Relaxed crystal structures

Zr8Ti8Sb8O (Cm), no spin, relaxed in r2SCAN:
{"group": "Cm", "cell": {"a": 11.299, "b": 11.292, "c": 8.311, "beta": 109.86}, "sites": [["Zr", "2a", 0.0888, 0, 0.355], ["Zr", "2a", 0.59, 0, 0.3596], ["Zr", "4b", 0.339, 0.2504, 0.3552], ["Zr", "2a", 0.909, 0, 0.6322], ["Zr", "2a", 0.4105, 0, 0.6445], ["Zr", "4b", 0.1614, 0.2495, 0.6442], ["Sb", "2a", 0.3206, 0, 0.2649], ["Sb", "2a", 0.8109, 0, 0.2609], ["Sb", "4b", 0.0664, 0.2544, 0.2645], ["Sb", "2a", 0.1843, 0, 0.7409], ["Sb", "2a", 0.6858, 0, 0.7396], ["Sb", "4b", 0.9349, 0.2492, 0.7385], ["Ti", "4b", 0.1248, 0.1251, -0.0014], ["Ti", "4b", 0.3763, 0.1238, 0.0001], ["Ti", "4b", 0.6237, 0.1241, -0.0007], ["Ti", "4b", 0.8747, 0.1254, -0.0024], ["O", "2a", 0.0191, 0, 0.0754]]}

ZrTi2 (P6/mmm), relaxed in LDA:
{"group": "P6/mmm", "cell": {"a": 4.595, "c": 2.953}, "sites": [["Zr", "1a", 0, 0, 0], ["Ti", "2d", "1/3", "2/3", 0.5]]}
